Relaxed structures: F-43m SiC(110) on Pm-3m Sr3BiN(110)

3 cells of SiC(110) on 1 of Sr3BiN(110), with [1-1-2] along [001]; the film is strained by −2.2% and −2.2% in the plane and +0.9% along its normal. The learned potential PET-MAD placed the film on the substrate, for up to three pairs of terminations. DFT then relaxed up to 6 Å on each side of the interface, with the rest of the substrate held and the rest of the film rigid, and the same atoms of each slab alone.

The interface (6 Bi, 36 C, 6 N, 36 Si and 18 Sr atoms), relaxed in r2SCAN+rVV10:
102
Lattice="5.2091 0 0 0 7.3668 0 0 0 53.76" pbc="T T F"
Sr 2.605 2.093 6.518
Sr 0.003 7.148 7.841
N 2.601 0.215 7.911
Bi 0.001 3.574 8.049
Sr 2.607 5.397 9.577
Sr 2.605 1.712 9.927
Bi 0 0 11.604
Sr 0 3.683 11.604
N 2.605 3.683 11.604
Sr 2.605 1.842 13.446
Sr 2.605 5.525 13.446
Sr 0 0 15.287
N 2.605 0 15.287
Bi 0 3.683 15.287
Sr 2.605 1.842 17.129
Sr 2.605 5.525 17.129
Bi 0 0 18.971
Sr 0 3.683 18.971
N 2.605 3.683 18.971
Sr 2.605 1.842 20.813
Sr 2.605 5.525 20.813
Sr 5.2 0.003 22.618
Bi 5.202 3.675 22.648
N 2.594 7.353 22.711
Sr 2.589 1.711 24.515
Sr 2.591 5.587 24.456
Bi 5.183 0.008 26.044
Sr 5.134 3.601 27.815
Sr 2.605 6.702 28.16
N 2.81 4.257 28.342
Si 2.341 3.751 29.916
C 2.318 1.886 30.071
C 0.609 4.355 30.165
C 4.072 6.853 30.235
Si 3.894 1.218 30.48
Si 0.399 6.054 30.502
C 3.185 4.343 31.639
Si 1.493 1.323 31.655
C 4.969 1.943 31.741
Si 4.934 3.782 31.688
Si 3.188 6.172 31.725
C 1.47 6.838 31.744
Si 2.341 3.761 33.223
Si 4.074 1.303 33.304
C 2.328 1.908 33.255
C 0.587 4.366 33.273
Si 0.593 6.21 33.316
C 4.055 6.815 33.286
Si 1.479 1.314 34.816
C 4.938 1.913 34.832
Si 4.945 3.765 34.819
C 3.191 4.361 34.808
Si 3.207 6.208 34.832
C 1.465 6.83 34.836
Si 4.076 1.306 36.376
C 2.328 1.91 36.376
Si 2.34 3.761 36.376
C 0.591 4.366 36.376
Si 0.604 6.217 36.376
C 4.064 6.822 36.376
Si 1.472 1.306 37.927
C 4.932 1.91 37.927
Si 4.945 3.761 37.927
C 3.196 4.366 37.927
Si 3.208 6.217 37.927
C 1.459 6.822 37.927
Si 4.076 1.306 39.478
C 2.328 1.91 39.478
Si 2.34 3.761 39.478
C 0.591 4.366 39.478
Si 0.604 6.217 39.478
C 4.064 6.822 39.478
Si 1.472 1.306 41.029
C 4.932 1.91 41.029
Si 4.945 3.761 41.029
C 3.196 4.366 41.029
Si 3.208 6.217 41.029
C 1.459 6.822 41.029
Si 4.078 1.308 42.581
C 2.329 1.913 42.574
Si 2.342 3.764 42.581
C 0.593 4.369 42.574
Si 0.606 6.219 42.581
C 4.066 6.824 42.574
Si 1.469 1.304 44.106
C 4.929 1.908 44.134
Si 4.942 3.759 44.106
C 3.192 4.364 44.134
Si 3.206 6.215 44.106
C 1.456 6.819 44.134
Si 4.077 1.308 45.724
C 2.344 1.925 45.678
Si 2.341 3.764 45.724
C 0.608 4.38 45.678
Si 0.604 6.219 45.724
C 4.08 6.836 45.678
Si 1.292 1.179 46.988
Si 4.765 3.635 46.988
Si 3.029 6.09 46.988
C 4.942 1.919 47.243
C 3.206 4.375 47.243
C 1.469 6.83 47.243

The strained slab of F-43m SiC(110) alone (36 C and 36 Si atoms), relaxed in r2SCAN+rVV10:
72
Lattice="5.2091 0 0 0 7.3668 0 0 0 30.24" pbc="T T F"
C 2.311 1.901 6.556
C 0.575 4.357 6.556
C 4.047 6.812 6.556
Si 3.892 1.177 6.811
Si 2.155 3.633 6.811
Si 0.419 6.089 6.811
Si 1.459 1.298 8.084
C 4.933 1.914 8.13
Si 4.931 3.754 8.085
C 3.197 4.369 8.129
Si 3.195 6.21 8.084
C 1.461 6.824 8.129
Si 4.056 1.295 9.704
C 2.306 1.899 9.682
Si 2.321 3.751 9.704
C 0.57 4.355 9.682
Si 0.584 6.206 9.704
C 4.043 6.81 9.682
Si 1.46 1.3 11.238
C 4.92 1.905 11.243
Si 4.933 3.756 11.238
C 3.184 4.36 11.243
Si 3.197 6.211 11.238
C 1.448 6.816 11.243
Si 4.062 1.298 12.794
C 2.313 1.903 12.793
Si 2.325 3.754 12.794
C 0.577 4.358 12.793
Si 0.589 6.209 12.794
C 4.05 6.814 12.793
Si 1.457 1.298 14.345
C 4.918 1.903 14.345
Si 4.93 3.754 14.345
C 3.181 4.358 14.345
Si 3.194 6.209 14.345
C 1.445 6.814 14.345
Si 4.062 1.298 15.896
C 2.313 1.903 15.896
Si 2.325 3.754 15.896
C 0.577 4.358 15.896
Si 0.589 6.209 15.896
C 4.05 6.814 15.896
Si 1.457 1.298 17.447
C 4.918 1.903 17.447
Si 4.93 3.754 17.447
C 3.181 4.358 17.447
Si 3.194 6.209 17.447
C 1.445 6.814 17.447
Si 4.064 1.3 18.998
C 2.315 1.906 18.992
Si 2.328 3.756 18.998
C 0.579 4.361 18.992
Si 0.591 6.212 18.998
C 4.051 6.817 18.992
Si 1.455 1.296 20.523
Si 4.928 3.752 20.523
Si 3.191 6.207 20.523
C 4.914 1.9 20.552
C 3.178 4.356 20.552
C 1.441 6.812 20.552
Si 4.063 1.3 22.141
C 2.33 1.917 22.096
Si 2.326 3.756 22.141
C 0.593 4.373 22.096
Si 0.59 6.212 22.141
C 4.066 6.828 22.096
Si 1.278 1.172 23.406
Si 4.75 3.627 23.406
Si 3.014 6.083 23.406
C 4.928 1.911 23.66
C 3.191 4.367 23.66
C 1.455 6.823 23.66
